Relaxed structures: Pm-3m LuMg(111) on P41212 Ti5Si4(100)

7 cells of LuMg(111) on 2 of Ti5Si4(100), with [12-3] along [010]; the film is strained by +1.0% and −3.8% in the plane and +0.7% along its normal. The learned potential PET-MAD placed the film on the substrate, for up to three pairs of terminations. DFT then relaxed up to 6 Å on each side of the interface, with the rest of the substrate held and the rest of the film rigid, and the same atoms of each slab alone.

The strained slab of Pm-3m LuMg(111) alone (42 Lu and 42 Mg atoms), relaxed in r2SCAN+rVV10:
84
Lattice="-13.3574 0 0 -6.6787 -12.1437 0 0 0 25.6" pbc="T T F"
Lu -18.535 -11.699 7.056
Lu -9.935 -9.961 7.057
Lu -14.714 -8.23 7.058
Lu -6.131 -6.5 7.057
Lu -10.894 -4.755 7.055
Lu -2.302 -3.023 7.057
Lu -7.085 -1.299 7.058
Mg -12.823 -10.567 8.04
Mg -17.596 -8.828 8.05
Mg -13.777 -5.359 8.049
Mg -5.189 -3.627 8.044
Mg -9.012 -7.088 8.054
Mg -9.967 -1.885 8.052
Mg -1.377 -0.152 8.056
Lu -15.718 -11.161 9.041
Lu -7.133 -9.425 9.044
Lu -11.906 -7.699 9.043
Lu -3.316 -5.959 9.042
Lu -8.085 -4.218 9.041
Lu -12.859 -2.489 9.046
Lu -4.273 -0.757 9.042
Mg -18.612 -11.764 10.191
Mg -10.024 -10.033 10.191
Mg -14.798 -8.295 10.192
Mg -6.21 -6.559 10.192
Mg -10.979 -4.828 10.19
Mg -2.394 -3.091 10.191
Mg -7.165 -1.354 10.192
Lu -12.922 -10.634 11.246
Lu -17.694 -8.9 11.25
Lu -13.877 -5.431 11.249
Lu -5.29 -3.695 11.248
Lu -10.061 -1.962 11.25
Lu -9.107 -7.168 11.251
Lu -1.474 -0.228 11.252
Mg -15.822 -11.238 12.328
Mg -7.235 -9.503 12.328
Mg -12.006 -7.769 12.328
Mg -3.419 -6.034 12.328
Mg -8.189 -4.299 12.328
Mg -12.96 -2.564 12.328
Mg -4.373 -0.829 12.328
Lu -18.684 -11.816 13.406
Lu -10.098 -10.082 13.406
Lu -14.868 -8.347 13.406
Lu -6.281 -6.612 13.406
Lu -11.052 -4.877 13.406
Lu -2.465 -3.142 13.406
Lu -7.235 -1.408 13.406
Mg -12.994 -10.682 14.363
Mg -17.765 -8.948 14.363
Mg -9.178 -7.213 14.363
Mg -13.948 -5.478 14.363
Mg -5.361 -3.743 14.363
Mg -10.132 -2.008 14.363
Mg -1.545 -0.274 14.363
Lu -15.879 -11.27 15.55
Lu -7.292 -9.535 15.55
Lu -12.062 -7.8 15.55
Lu -3.476 -6.065 15.55
Lu -8.246 -4.33 15.55
Lu -13.017 -2.596 15.55
Lu -4.43 -0.861 15.55
Mg -18.751 -11.858 16.737
Mg -10.164 -10.123 16.737
Mg -14.935 -8.388 16.737
Mg -6.348 -6.653 16.737
Mg -11.118 -4.918 16.737
Mg -2.531 -3.183 16.737
Mg -7.302 -1.449 16.737
Lu -13.055 -10.72 17.443
Lu -17.826 -8.985 17.443
Lu -9.239 -7.251 17.443
Lu -14.009 -5.516 17.443
Lu -5.422 -3.781 17.443
Lu -10.193 -2.046 17.443
Lu -1.606 -0.311 17.443
Mg -15.965 -11.33 18.568
Mg -7.378 -9.595 18.568
Mg -12.148 -7.86 18.568
Mg -3.561 -6.125 18.568
Mg -8.332 -4.39 18.568
Mg -13.102 -2.655 18.568
Mg -4.515 -0.921 18.568

The interface (42 Lu, 42 Mg, 64 Si and 80 Ti atoms), relaxed in r2SCAN+rVV10:
228
Lattice="-13.3574 0 0 -6.6787 -12.1437 0 0 0 38.4" pbc="T T F"
Si -18.837 -11.229 6.621
Si -12.158 -11.229 6.621
Ti -13.2 -4.641 6.615
Ti -6.521 -4.641 6.615
Ti -14.53 -12.135 6.809
Ti -7.851 -12.135 6.809
Si -10.483 -0.694 6.917
Si -3.804 -0.694 6.917
Si -12.643 -7.047 7.074
Si -5.964 -7.047 7.074
Ti -10.205 -5.81 7.055
Ti -3.526 -5.81 7.055
Si -13.511 -2.255 7.515
Si -6.832 -2.255 7.515
Si -15.562 -8.185 7.572
Si -8.883 -8.185 7.572
Ti -11.123 -3.116 7.747
Ti -4.444 -3.116 7.747
Ti -16.695 -10.503 7.862
Ti -10.017 -10.503 7.862
Si -15.238 -4.037 7.947
Si -8.56 -4.037 7.947
Ti -13.342 -9.56 8.098
Ti -6.664 -9.56 8.098
Si -12.077 -5.309 8.71
Si -5.399 -5.309 8.71
Ti -9.003 -1.567 8.81
Ti -2.324 -1.567 8.81
Ti -10.992 -7.642 8.95
Ti -4.313 -7.642 8.95
Ti -12.361 -0.412 9.013
Ti -5.683 -0.412 9.013
Ti -14.418 -6.454 9.078
Ti -7.739 -6.454 9.078
Si -14.751 -11.382 9.231
Si -8.072 -11.382 9.231
Si -18.053 -10.063 9.875
Si -11.374 -10.063 9.875
Ti -10.033 -4.523 9.913
Ti -3.354 -4.523 9.913
Ti -13.322 -3.411 9.988
Ti -6.643 -3.411 9.988
Ti -15.539 -9.108 10.106
Ti -8.861 -9.108 10.106
Si -13.024 -8.342 10.33
Si -6.345 -8.342 10.33
Si -10.925 -2.111 10.292
Si -4.247 -2.111 10.292
Si -7.642 -0.959 10.88
Si -0.963 -0.959 10.88
Si -16.407 -6.841 10.958
Si -9.728 -6.841 10.958
Ti -16.673 -11.761 11.242
Ti -9.994 -11.761 11.242
Ti -12.215 -6.068 11.171
Ti -5.536 -6.068 11.171
Ti -13.392 -10.684 11.277
Ti -6.714 -10.684 11.277
Si -14.743 -5.118 11.351
Si -8.065 -5.118 11.351
Si -11.348 -3.803 11.967
Si -4.669 -3.803 11.967
Ti -14.353 -7.554 12.243
Ti -7.674 -7.554 12.243
Ti -17.73 -8.718 12.253
Ti -11.051 -8.718 12.253
Ti -8.985 -2.646 12.287
Ti -2.307 -2.646 12.287
Ti -12.362 -1.482 12.297
Ti -5.683 -1.482 12.297
Si -15.367 -9.875 12.573
Si -8.688 -9.875 12.573
Si -18.662 -11.206 13.221
Si -11.983 -11.206 13.221
Ti -10.035 -5.682 13.303
Ti -3.357 -5.682 13.303
Ti -13.33 -4.59 13.266
Ti -6.651 -4.59 13.266
Ti -7.822 0 13.413
Ti -1.143 0 13.413
Si -12.406 -7.01 13.644
Si -5.728 -7.01 13.644
Si -10.321 -0.767 13.6
Si -3.642 -0.767 13.6
Si -13.659 -2.269 14.245
Si -15.749 -8.169 14.256
Si -9.067 -8.167 14.265
Si -6.981 -2.273 14.254
Ti -11.169 -3.053 14.431
Ti -4.479 -3.048 14.427
Ti -16.668 -10.589 14.633
Ti -13.37 -9.485 14.606
Ti -6.703 -9.491 14.598
Ti -10.001 -10.586 14.652
Si -15.324 -3.98 14.653
Si -8.648 -3.983 14.671
Si -12.024 -5.324 15.322
Si -5.341 -5.312 15.328
Ti -9.013 -1.541 15.535
Ti -5.639 -0.375 15.549
Ti -14.387 -6.467 15.642
Ti -2.305 -1.539 15.555
Ti -12.329 -0.365 15.552
Ti -11.029 -7.652 15.672
Ti -4.345 -7.633 15.673
Ti -7.719 -6.444 15.655
Si -7.999 -11.357 15.946
Si -14.658 -11.349 15.916
Si -18.122 -10.055 16.555
Si -11.438 -10.07 16.62
Ti -10.078 -4.479 16.642
Ti -3.341 -4.516 16.623
Ti -13.368 -3.43 16.56
Ti -6.667 -3.418 16.593
Ti -15.567 -9.122 16.8
Ti -8.895 -9.112 16.825
Si -11.041 -2.099 16.844
Si -4.305 -2.1 16.847
Si -13.097 -8.333 17.003
Si -6.425 -8.325 16.975
Si -7.575 -0.988 17.474
Si -0.841 -0.99 17.541
Ti -16.639 -11.868 17.625
Si -9.675 -6.78 17.641
Ti -9.953 -11.9 17.723
Si -16.351 -6.842 17.672
Ti -12.224 -6.062 17.865
Ti -5.556 -6.037 17.858
Ti -13.398 -10.693 18.122
Ti -6.694 -10.691 18.091
Si -14.647 -5.164 18.06
Si -7.994 -5.095 18.085
Si -4.759 -3.68 18.534
Si -11.635 -3.666 18.587
Ti -2.387 -2.681 18.566
Ti -9.225 -2.552 18.594
Ti -17.87 -8.633 18.781
Ti -11.123 -8.502 18.798
Ti -5.563 -1.194 18.809
Ti -12.153 -1.228 18.899
Ti -7.697 -7.678 19
Ti -14.297 -7.696 19.105
Si -15.678 -9.932 19.322
Si -8.848 -10.067 19.444
Lu -3.262 -5.491 20.09
Lu -10.064 -5.327 20.088
Lu -8.066 -0.352 20.16
Lu -6.714 -3.812 20.267
Mg -13.513 -4.416 20.432
Lu -1.284 -0.693 20.449
Mg -17.528 -11.548 20.484
Lu -11.294 -11.058 20.469
Lu -6.479 -9.985 21.017
Mg -5.703 -6.925 21.006
Mg -4.117 -1.963 21.038
Mg -13.927 -9.735 21.355
Mg -9.374 -8.161 21.369
Mg -8.992 -2.752 21.714
Lu -12.261 -7.166 21.941
Lu -11.896 -2.066 22.047
Lu -16.875 -8.942 22.091
Lu -2.436 -3.721 22.644
Lu -8.895 -10.813 22.747
Lu -7.887 -5.679 22.67
Lu -6.447 -0.59 22.665
Mg -15.067 -6.716 23.246
Mg -16.169 -12.04 23.293
Mg -10.628 -4.817 23.459
Mg -5.673 -3.445 23.454
Mg -11.636 -10.041 23.571
Mg -6.749 -8.424 23.616
Mg -0.946 -1.347 23.731
Lu -19.029 -11.233 24.308
Lu -4.669 -6.199 24.324
Lu -3.876 -0.952 24.521
Lu -14.45 -9.598 24.577
Lu -9.679 -7.776 24.59
Lu -13.392 -4.328 24.59
Lu -8.574 -2.653 24.656
Mg -8.665 -10.704 25.666
Mg -17.252 -8.969 25.666
Mg -12.482 -7.235 25.666
Mg -7.711 -5.5 25.666
Mg -2.941 -3.765 25.666
Mg -11.527 -2.03 25.666
Mg -6.757 -0.295 25.666
Lu -16.298 -11.861 26.744
Lu -11.527 -10.126 26.744
Lu -6.757 -8.391 26.744
Lu -15.344 -6.656 26.744
Lu -10.573 -4.921 26.744
Lu -5.803 -3.187 26.744
Lu -1.032 -1.452 26.744
Mg -19.194 -11.26 27.701
Mg -14.424 -9.525 27.701
Mg -9.653 -7.79 27.701
Mg -4.883 -6.056 27.701
Mg -13.47 -4.321 27.701
Mg -8.699 -2.586 27.701
Mg -3.929 -0.851 27.701
Lu -8.722 -10.672 28.888
Lu -17.309 -8.938 28.888
Lu -12.538 -7.203 28.888
Lu -7.768 -5.468 28.888
Lu -2.997 -3.733 28.888
Lu -11.584 -1.998 28.888
Lu -6.814 -0.264 28.888
Mg -16.364 -11.82 30.075
Mg -11.594 -10.085 30.075
Mg -6.823 -8.35 30.075
Mg -15.41 -6.615 30.075
Mg -10.64 -4.88 30.075
Mg -5.869 -3.146 30.075
Mg -1.099 -1.411 30.075
Lu -19.256 -11.222 30.781
Lu -14.485 -9.487 30.781
Lu -9.714 -7.753 30.781
Lu -4.944 -6.018 30.781
Lu -13.531 -4.283 30.781
Lu -8.76 -2.548 30.781
Lu -3.99 -0.813 30.781
Mg -8.808 -10.613 31.906
Mg -17.395 -8.878 31.906
Mg -12.624 -7.143 31.906
Mg -7.853 -5.408 31.906
Mg -3.083 -3.674 31.906
Mg -11.67 -1.939 31.906
Mg -6.899 -0.204 31.906

The interface (42 Lu, 42 Mg, 64 Si and 80 Ti atoms), relaxed in r2SCAN+rVV10:
228
Lattice="-13.3574 0 0 -6.6787 -12.1437 0 0 0 40.32" pbc="T T F"
Si -11.09 -3.845 7.119
Si -4.411 -3.845 7.119
Ti -12.379 -1.677 7.439
Ti -5.701 -1.677 7.439
Ti -8.96 -2.598 7.751
Ti -2.281 -2.598 7.751
Si -18.809 -11.285 8.296
Si -12.13 -11.285 8.296
Ti -13.214 -4.569 8.315
Ti -6.535 -4.569 8.315
Ti -7.825 -0.003 8.541
Ti -1.146 -0.003 8.541
Ti -10.228 -5.686 8.699
Ti -3.549 -5.686 8.699
Si -10.352 -0.679 8.67
Si -3.673 -0.679 8.67
Si -12.654 -7.018 8.851
Si -5.976 -7.018 8.851
Si -15.538 -8.185 9.343
Si -8.86 -8.185 9.343
Si -13.634 -2.27 9.438
Si -6.955 -2.27 9.438
Ti -11.147 -3.035 9.642
Ti -4.469 -3.035 9.642
Ti -16.691 -10.464 9.654
Ti -10.012 -10.464 9.654
Si -15.267 -4.043 9.817
Si -8.589 -4.043 9.817
Ti -13.3 -9.563 9.87
Ti -6.622 -9.563 9.87
Si -12.077 -5.312 10.466
Si -5.398 -5.312 10.466
Ti -10.98 -7.642 10.695
Ti -4.301 -7.642 10.695
Ti -9.028 -1.562 10.69
Ti -2.349 -1.562 10.69
Ti -12.335 -0.413 10.746
Ti -5.656 -0.413 10.746
Ti -14.417 -6.452 10.854
Ti -7.738 -6.452 10.854
Si -14.732 -11.37 11.015
Si -8.053 -11.37 11.015
Si -18.045 -10.057 11.669
Si -11.366 -10.057 11.669
Ti -10.056 -4.521 11.739
Ti -3.377 -4.521 11.739
Ti -13.321 -3.418 11.814
Ti -6.642 -3.418 11.814
Ti -15.53 -9.106 11.894
Ti -8.851 -9.106 11.894
Si -13.019 -8.339 12.112
Si -6.34 -8.339 12.112
Si -10.944 -2.092 12.13
Si -4.266 -2.092 12.13
Si -16.409 -6.848 12.745
Si -9.73 -6.848 12.745
Si -7.634 -0.933 12.702
Si -0.955 -0.933 12.702
Ti -12.214 -6.072 12.936
Ti -5.535 -6.072 12.936
Ti -16.68 -11.754 13.046
Ti -10.001 -11.754 13.046
Ti -13.385 -10.662 13.084
Ti -6.706 -10.662 13.084
Si -14.732 -5.134 13.128
Si -8.053 -5.134 13.128
Si -11.348 -3.803 13.777
Si -4.669 -3.803 13.777
Ti -17.73 -8.718 14.062
Ti -11.051 -8.718 14.062
Ti -14.353 -7.554 14.052
Ti -7.674 -7.554 14.052
Ti -8.985 -2.646 14.096
Ti -2.307 -2.646 14.096
Ti -12.362 -1.482 14.106
Ti -5.683 -1.482 14.106
Si -15.367 -9.875 14.382
Si -8.688 -9.875 14.382
Si -18.662 -11.206 15.03
Si -11.983 -11.206 15.03
Ti -10.054 -5.688 15.115
Ti -3.358 -5.685 15.106
Ti -13.338 -4.595 15.107
Ti -6.652 -4.6 15.078
Ti -14.489 -12.124 15.238
Ti -1.149 -0.004 15.192
Si -5.715 -7.016 15.436
Si -10.306 -0.769 15.416
Si -3.642 -0.763 15.402
Si -12.415 -7.006 15.472
Si -9.101 -8.164 16.029
Si -7.011 -2.268 16.027
Si -15.718 -8.169 16.06
Si -13.706 -2.263 16.06
Ti -6.721 -9.503 16.33
Ti -11.174 -3.043 16.26
Ti -4.511 -3.029 16.271
Ti -10.017 -10.576 16.447
Ti -13.364 -9.459 16.401
Ti -16.624 -10.601 16.451
Si -15.363 -3.973 16.506
Si -8.672 -3.97 16.46
Si -5.324 -5.319 17.101
Si -12.004 -5.322 17.182
Ti -12.292 -0.386 17.343
Ti -5.636 -0.381 17.3
Ti -4.303 -7.628 17.429
Ti -7.713 -6.456 17.366
Ti -2.424 -1.557 17.426
Ti -8.97 -1.518 17.419
Ti -11.06 -7.687 17.458
Ti -14.373 -6.454 17.474
Si -7.99 -11.402 17.652
Si -14.605 -11.348 17.806
Si -18.116 -10.056 18.325
Ti -6.725 -3.487 18.27
Ti -13.382 -3.442 18.323
Si -11.506 -10.102 18.41
Ti -8.872 -9.151 18.515
Ti -10.017 -4.478 18.454
Ti -3.444 -4.436 18.503
Ti -15.543 -9.105 18.617
Si -6.405 -8.34 18.617
Si -11.007 -2.12 18.751
Si -13.08 -8.285 18.872
Si -4.527 -2.046 18.902
Si -0.778 -1.003 19.238
Si -9.625 -6.805 19.311
Si -7.308 -0.975 19.35
Si -16.29 -6.75 19.404
Ti -16.631 -11.755 19.491
Ti -9.909 -11.796 19.477
Ti -5.492 -6.114 19.541
Ti -6.766 -10.692 19.739
Ti -12.133 -5.988 19.802
Si -7.866 -5.207 19.832
Si -14.617 -5.099 19.894
Ti -13.515 -10.596 20.151
Ti -17.839 -8.415 20.415
Ti -10.994 -8.565 20.478
Ti -7.621 -7.783 20.635
Lu -8.982 -2.711 20.711
Lu -2.454 -2.558 20.695
Ti -14.403 -7.655 20.91
Si -8.816 -9.963 21.029
Mg -5.623 -3.819 21.048
Lu -12.273 -1.585 21.1
Si -15.8 -9.811 21.195
Lu -9.605 -5.976 21.923
Lu -5.991 -1.094 21.904
Lu -3.235 -5.504 21.991
Mg -10.97 -10.827 22.209
Lu -18.654 -10.419 22.153
Mg -9.181 -0.079 22.254
Mg -13.649 -4.655 22.367
Mg -8.041 -12.108 22.546
Mg -6.131 -6.778 22.791
Lu -12.155 -7.415 23.043
Mg -10.985 -3.644 23.147
Lu -13.75 -10.363 23.493
Lu -16.764 -8.264 23.532
Lu -8.784 -8.914 23.69
Lu -7.664 -3.818 23.737
Lu -3.234 -2.305 23.865
Lu -11.595 -0.515 24.148
Mg -4.894 -4.815 24.844
Mg -13.506 -2.802 24.772
Mg -8.514 -0.984 24.929
Mg -10.776 -11.517 24.956
Mg -9.861 -6.107 25.03
Mg -5.912 -9.663 25.076
Mg -14.322 -7.863 25.161
Lu -15.384 -5.079 25.846
Lu -7.802 -12.054 25.924
Lu -16.33 -10.397 25.986
Lu -11.456 -8.674 26.015
Lu -6.894 -6.849 25.97
Lu -5.784 -1.787 26.003
Lu -10.547 -3.282 26.09
Mg -13.418 -10.948 27.079
Mg -8.648 -9.214 27.079
Mg -17.235 -7.479 27.079
Mg -12.464 -5.744 27.079
Mg -7.694 -4.009 27.079
Mg -2.923 -2.274 27.079
Mg -11.51 -0.54 27.079
Lu -10.556 -11.527 28.157
Lu -5.785 -9.792 28.157
Lu -14.372 -8.057 28.157
Lu -9.602 -6.322 28.157
Lu -4.831 -4.588 28.157
Lu -13.418 -2.853 28.157
Lu -8.648 -1.118 28.157
Mg -7.66 -12.128 29.113
Mg -16.247 -10.393 29.113
Mg -11.476 -8.658 29.113
Mg -6.705 -6.923 29.113
Mg -15.292 -5.188 29.113
Mg -10.522 -3.453 29.113
Mg -5.751 -1.719 29.113
Lu -13.362 -10.98 30.301
Lu -8.591 -9.245 30.301
Lu -17.178 -7.51 30.301
Lu -12.408 -5.776 30.301
Lu -7.637 -4.041 30.301
Lu -2.866 -2.306 30.301
Lu -11.453 -0.571 30.301
Mg -10.489 -11.568 31.487
Mg -5.719 -9.833 31.487
Mg -14.306 -8.098 31.487
Mg -9.535 -6.363 31.487
Mg -4.765 -4.628 31.487
Mg -13.352 -2.894 31.487
Mg -8.581 -1.159 31.487
Lu -16.185 -10.43 32.193
Lu -11.415 -8.696 32.193
Lu -6.644 -6.961 32.193
Lu -15.231 -5.226 32.193
Lu -10.461 -3.491 32.193
Lu -5.69 -1.756 32.193
Lu -0.92 -0.021 32.193
Mg -13.276 -11.04 33.318
Mg -8.505 -9.305 33.318
Mg -17.092 -7.57 33.318
Mg -12.322 -5.835 33.318
Mg -7.551 -4.1 33.318
Mg -2.781 -2.366 33.318
Mg -11.368 -0.631 33.318
